Relaxed point defects in Ag2MgGeSe4 (I-4)

Each is one defect in a periodic cell, named by the atoms that it adds and removes. Nearby atoms may have rearranged, and its site needn't be the most stable one. Unless it was free, the lattice is the bulk crystal's, which may come from another functional.

One Se vacancy (Ag12Ge6Mg6Se23, charge +2), loosely relaxed in r2SCAN+rVV10:
47
Lattice="2.9981 -8.9942 -5.656 2.9981 8.9942 -5.656 8.9942 -2.9981 5.656" pbc="T T T"
Ag 5.851 -3.551 -8.298
Ag 5.547 3.348 -7.927
Mg 9.423 -0.694 -7.708
Se 4.661 1.12 -7.174
Se 7.208 -1.589 -7.025
Se 4.232 -4.789 -6.675
Ge 6.445 -5.326 -6.275
Ag 3.226 2.95 -5.923
Ag 9.116 -2.994 -5.734
Ge 6.011 -0.073 -5.635
Ge 5.941 6.077 -5.619
Ag 2.964 -2.671 -5.525
Se 7.463 1.373 -4.464
Se 7.389 -4.531 -4.305
Se 10.724 -1.396 -4.326
Se 4.652 4.551 -4.296
Se 13.349 -4.894 -4.138
Se 4.588 -1.222 -4.127
Ag 9.003 -6.072 -2.939
Mg 11.93 -3.148 -2.897
Mg 5.882 -2.995 -2.876
Ag 9.017 0.007 -2.889
Mg 6.17 2.946 -2.949
Ag 2.81 0.263 -2.792
Se 7.597 -1.686 -1.515
Se 10.282 -4.399 -1.407
Se 1.583 -1.562 -1.373
Se 10.457 1.609 -1.425
Se 4.454 1.739 -1.416
Se 7.71 4.342 -1.429
Se 10.474 -10.333 -1.312
Se 7.669 -7.646 -1.311
Se 4.427 -4.291 -1.214
Ag 11.553 5.589 -0.211
Ge 8.958 -2.962 -0.056
Ag 6.077 -0.134 -0.092
Ge 9.02 2.886 -0.046
Ge 9.12 -8.935 0.068
Ag 6.192 -5.915 0.084
Se 10.388 -1.481 1.139
Se 4.186 -1.325 1.286
Se 7.581 1.514 1.252
Se 10.441 -7.489 1.4
Se 7.595 -4.191 1.452
Mg 8.993 -0.055 2.7
Mg 8.961 -5.903 2.784
Ag 5.818 -2.665 2.792

One Se vacancy (Ag12Ge6Mg6Se23), relaxed in r2SCAN+rVV10:
47
Lattice="2.9981 -8.9942 -5.656 2.9981 8.9942 -5.656 8.9942 -2.9981 5.656" pbc="T T T"
Ag 5.996 -3.151 -8.208
Ag 5.461 3.359 -8.105
Se 7.444 -1.198 -7.197
Se 4.553 1.243 -7.082
Se 4.716 -4.934 -6.83
Ag 3.249 -3.072 -5.754
Ag 8.938 -2.968 -5.815
Ge 6.048 0.01 -5.698
Ag 3.06 2.971 -5.713
Ge 5.96 6.042 -5.639
Ge 5.987 -6.401 -5.251
Se 7.382 -4.575 -4.379
Se 10.601 -1.411 -4.364
Se 7.354 1.47 -4.36
Se 4.728 -1.391 -4.318
Se 4.606 4.628 -4.288
Se 13.32 -4.78 -4.167
Mg 5.978 -8.743 -3.029
Ag 9.027 -5.863 -2.877
Mg 11.907 -3.064 -2.899
Mg 6.073 -3.036 -2.873
Ag 8.981 0.05 -2.883
Ag 3.134 0.081 -2.822
Mg 5.966 3.004 -2.818
Se 7.618 -7.591 -1.444
Se 4.383 -4.297 -1.366
Se 7.671 -1.681 -1.405
Se 1.611 -1.556 -1.382
Se 10.418 1.636 -1.373
Se 7.636 4.328 -1.375
Se 10.433 -10.278 -1.343
Se 10.475 -4.403 -1.274
Se 4.498 1.636 -1.281
Ag 11.546 5.631 -0.298
Ag 6.063 -0.087 -0.061
Ge 8.956 -8.968 -0.018
Ag 6.053 -5.956 -0.031
Ge 9.055 -2.998 0.004
Ge 8.963 2.917 0.015
Se 10.317 -7.475 1.258
Se 7.611 -4.327 1.359
Se 10.395 -1.594 1.375
Se 4.305 -1.533 1.37
Se 7.617 1.537 1.384
Mg 8.966 -5.932 2.816
Ag 5.988 -2.915 2.876
Mg 9.09 0.041 2.852

One Se vacancy (Ag12Ge6Mg6Se23, charge -2), loosely relaxed in r2SCAN+rVV10:
47
Lattice="2.9981 -8.9942 -5.656 2.9981 8.9942 -5.656 8.9942 -2.9981 5.656" pbc="T T T"
Mg 8.508 0.107 -8.673
Ag 5.918 -2.696 -8.622
Se 4.609 -4.483 -7.198
Se 4.698 1.398 -7.069
Se 7.423 -1.403 -6.888
Ge 5.97 5.943 -5.658
Ag 9.139 -3.1 -5.632
Ge 5.966 -0.022 -5.63
Ag 3.022 2.891 -5.64
Ge 5.646 -5.967 -5.446
Ag 3.595 -8.632 -5.105
Se 13.352 -4.376 -4.541
Se 7.34 -4.481 -4.312
Se 4.579 -1.421 -4.287
Se 10.635 -1.395 -4.274
Se 7.307 1.437 -4.29
Se 4.571 4.606 -4.26
Ag 3.65 -6.665 -3.261
Ag 8.905 -5.922 -2.809
Mg 6.009 -2.988 -2.801
Mg 12.043 -2.995 -2.821
Ag 8.967 0.04 -2.815
Mg 5.872 2.953 -2.761
Ag 3.066 0.017 -2.728
Se 7.565 -7.8 -1.516
Se 4.271 -4.424 -1.528
Se 7.641 4.333 -1.514
Se 10.426 -4.345 -1.326
Se 7.563 -1.615 -1.286
Se 10.442 1.638 -1.343
Se 10.585 -10.367 -1.225
Se 1.556 -1.58 -1.236
Se 4.296 1.725 -1.218
Ag 5.961 -6.076 -0.273
Ge 9.027 -9.015 -0.009
Ag 11.953 -6.147 -0.001
Ge 8.988 -3.01 0.021
Ag 5.817 -0.046 0.025
Ge 8.981 3.021 -0.022
Se 7.615 -4.488 1.299
Se 7.554 1.625 1.302
Se 10.309 -1.616 1.43
Se 10.445 -7.765 1.491
Se 4.21 -1.62 1.47
Mg 9.069 -6.002 2.837
Ag 6.152 -2.864 2.828
Mg 8.948 0.116 2.82

One Se vacancy (Ag12Ge6Mg6Se23, charge -4), relaxed in r2SCAN+rVV10:
47
Lattice="2.9981 -8.9942 -5.656 2.9981 8.9942 -5.656 8.9942 -2.9981 5.656" pbc="T T T"
Mg 8.457 0.269 -8.587
Ag 5.905 -2.728 -8.505
Se 4.532 -4.555 -7.23
Se 4.635 1.355 -6.929
Se 7.445 -1.374 -6.842
Ag 8.884 2.917 -5.79
Ge 5.624 -6.214 -5.677
Ge 5.967 -0.054 -5.56
Ag 3.064 3.075 -5.635
Ag 9.166 -3.086 -5.537
Ag 3.734 -8.307 -5.103
Se 7.246 -4.646 -4.517
Se 13.541 -4.251 -4.485
Se 4.599 -1.533 -4.277
Se 10.699 -1.423 -4.209
Se 7.313 1.377 -4.186
Se 4.603 4.685 -4.222
Ag 3.568 -6.567 -3.067
Ag 8.834 -6.05 -2.961
Mg 6.009 -3.212 -2.871
Ag 2.98 -0.069 -2.853
Mg 12.081 -3.029 -2.793
Mg 5.939 3.043 -2.79
Ag 9.038 -0.022 -2.736
Se 7.386 -7.672 -1.493
Se 4.311 -4.503 -1.474
Se 7.673 4.376 -1.461
Se 10.375 -4.446 -1.421
Se 7.504 -1.717 -1.372
Se 4.379 1.631 -1.434
Se 10.463 1.71 -1.369
Se 10.772 -10.512 -1.239
Se 1.383 -1.33 -1.19
Ge 9.092 -9.003 -0.085
Ge 8.975 -3.063 -0.065
Ge 2.942 -2.893 -0.059
Ag 11.889 -6.202 0.021
Ag 5.769 -0.111 0.039
Ge 9.062 3.091 0.077
Se 10.343 -1.622 1.245
Se 7.563 1.525 1.247
Se 7.607 -4.457 1.294
Se 10.447 -7.721 1.62
Se 4.149 -1.504 1.573
Mg 8.943 -0.01 2.742
Ag 6.126 -2.806 2.83
Mg 9.097 -5.897 2.858

One Se vacancy (Ag12Ge6Mg6Se23, charge -3, atomic moments summing to 0.6 μB), relaxed in r2SCAN+rVV10:
47
Lattice="2.9981 -8.9942 -5.656 2.9981 8.9942 -5.656 8.9942 -2.9981 5.656" pbc="T T T"
Ag 5.898 -2.713 -8.565
Mg 8.486 0.257 -8.574
Se 4.561 -4.527 -7.232
Se 4.611 1.344 -6.953
Se 7.429 -1.394 -6.877
Ge 5.645 -6.206 -5.689
Ag 9.087 -3.122 -5.571
Ge 5.963 -0.062 -5.587
Ag 3.027 3.018 -5.617
Ag 3.733 -8.299 -5.114
Se 13.447 -4.317 -4.531
Se 7.23 -4.655 -4.446
Se 4.591 -1.507 -4.282
Se 7.343 1.384 -4.267
Se 10.658 -1.447 -4.24
Se 4.602 4.666 -4.237
Ag 3.564 -6.626 -3.004
Ag 8.87 -5.992 -2.915
Mg 6.002 -3.147 -2.858
Mg 12.052 -3.05 -2.805
Ag 2.992 -0.049 -2.82
Ag 9.02 -0.01 -2.773
Mg 5.967 3.012 -2.832
Se 7.517 -7.743 -1.475
Se 4.267 -4.432 -1.476
Se 7.661 4.378 -1.477
Se 10.386 -4.423 -1.368
Se 7.526 -1.692 -1.358
Se 4.413 1.645 -1.432
Se 10.457 1.685 -1.373
Se 10.67 -10.411 -1.209
Se 1.462 -1.414 -1.163
Ag 5.913 -6.078 -0.24
Ge 9.064 -9.007 0.009
Ag 11.918 -6.198 0.014
Ge 8.97 -3.045 -0.027
Ge 2.972 -2.919 0.009
Ag 5.816 -0.088 0.004
Ge 9.033 3.066 0.01
Se 7.569 1.588 1.25
Se 7.599 -4.472 1.303
Se 10.307 -1.618 1.331
Se 10.461 -7.743 1.603
Se 4.189 -1.493 1.554
Ag 6.139 -2.82 2.835
Mg 8.929 0.058 2.772
Mg 9.103 -5.915 2.865

One Se vacancy (Ag12Ge6Mg6Se23, charge -1, atomic moments summing to 0.6 μB), loosely relaxed in r2SCAN+rVV10:
47
Lattice="2.9981 -8.9942 -5.656 2.9981 8.9942 -5.656 8.9942 -2.9981 5.656" pbc="T T T"
Mg 8.633 0.096 -8.68
Ag 5.983 -2.901 -8.513
Se 4.828 1.444 -7.221
Se 4.563 -4.566 -7.054
Se 7.435 -1.365 -6.941
Ag 3.102 2.87 -5.767
Ag 9.079 -3.081 -5.667
Ge 5.993 0.029 -5.67
Ge 5.975 5.918 -5.65
Ge 5.644 -5.969 -5.353
Ag 3.471 -8.714 -5.206
Se 13.371 -4.509 -4.381
Se 7.286 -4.471 -4.294
Se 10.622 -1.391 -4.304
Se 4.564 -1.336 -4.33
Se 7.29 1.465 -4.269
Se 4.592 4.536 -4.273
Ag 3.734 -6.602 -3.47
Ag 8.908 -5.897 -2.837
Mg 5.955 -2.916 -2.808
Mg 12.047 -2.948 -2.835
Ag 8.974 0.05 -2.838
Ag 2.99 0.03 -2.733
Mg 5.836 2.923 -2.674
Se 7.571 -7.742 -1.492
Se 4.276 -4.408 -1.534
Se 10.418 -4.302 -1.366
Se 7.627 4.305 -1.443
Se 7.557 -1.583 -1.307
Se 10.438 1.641 -1.347
Se 10.545 -10.401 -1.226
Se 1.55 -1.605 -1.226
Se 4.201 1.694 -1.123
Ag 5.948 -6.029 -0.185
Ge 9.011 -9.01 -0.02
Ag 11.896 -6.069 0.018
Ge 8.986 -2.98 -0.005
Ge 9.008 3 0.005
Ag 5.871 -0.009 0.076
Se 7.632 -4.453 1.3
Se 10.352 -1.575 1.355
Se 7.596 1.631 1.36
Se 10.431 -7.762 1.473
Se 4.237 -1.638 1.454
Mg 9.057 -5.996 2.825
Ag 6.107 -2.926 2.849
Mg 8.972 0.046 2.833

One Se vacancy (Ag12Ge6Mg6Se23, charge +1, atomic moments summing to 0.7 μB), relaxed in r2SCAN+rVV10:
47
Lattice="2.9981 -8.9942 -5.656 2.9981 8.9942 -5.656 8.9942 -2.9981 5.656" pbc="T T T"
Ag 5.721 -3.426 -8.398
Ag 5.506 3.358 -7.939
Mg 9.485 -0.812 -7.642
Se 4.62 1.133 -7.167
Se 7.188 -1.572 -7.051
Se 4.347 -4.88 -6.632
Ge 6.738 -5.096 -6.429
Ag 3.195 2.968 -5.89
Ag 8.955 -3.131 -5.671
Ag 3.131 -2.781 -5.629
Ge 6.006 -0.065 -5.65
Ge 5.955 6.042 -5.615
Se 7.465 1.39 -4.495
Se 10.649 -1.433 -4.393
Se 4.636 4.564 -4.297
Se 13.286 -4.773 -4.217
Se 7.31 -4.634 -4.147
Se 4.596 -1.221 -4.142
Mg 6.086 2.861 -2.952
Ag 9.061 -6.068 -2.887
Mg 11.851 -3.119 -2.875
Mg 5.931 -2.952 -2.865
Ag 9.012 0.008 -2.9
Ag 2.855 0.285 -2.768
Se 7.629 4.319 -1.451
Se 10.449 -10.311 -1.35
Se 1.619 -1.587 -1.393
Se 7.606 -1.647 -1.448
Se 10.43 1.633 -1.421
Se 4.485 1.687 -1.353
Se 7.657 -7.68 -1.337
Se 10.319 -4.408 -1.31
Se 4.428 -4.29 -1.265
Ag 11.59 5.613 -0.309
Ag 6.057 -0.065 -0.081
Ge 8.974 2.919 -0.055
Ag 6.193 -5.9 0.01
Ge 8.968 -2.949 -0.016
Ge 9.097 -8.947 0.066
Se 10.382 -1.476 1.2
Se 4.193 -1.361 1.302
Se 7.62 1.523 1.293
Se 10.42 -7.488 1.373
Se 7.59 -4.217 1.453
Mg 8.968 -5.913 2.794
Ag 5.812 -2.725 2.809
Mg 9.065 0.024 2.773
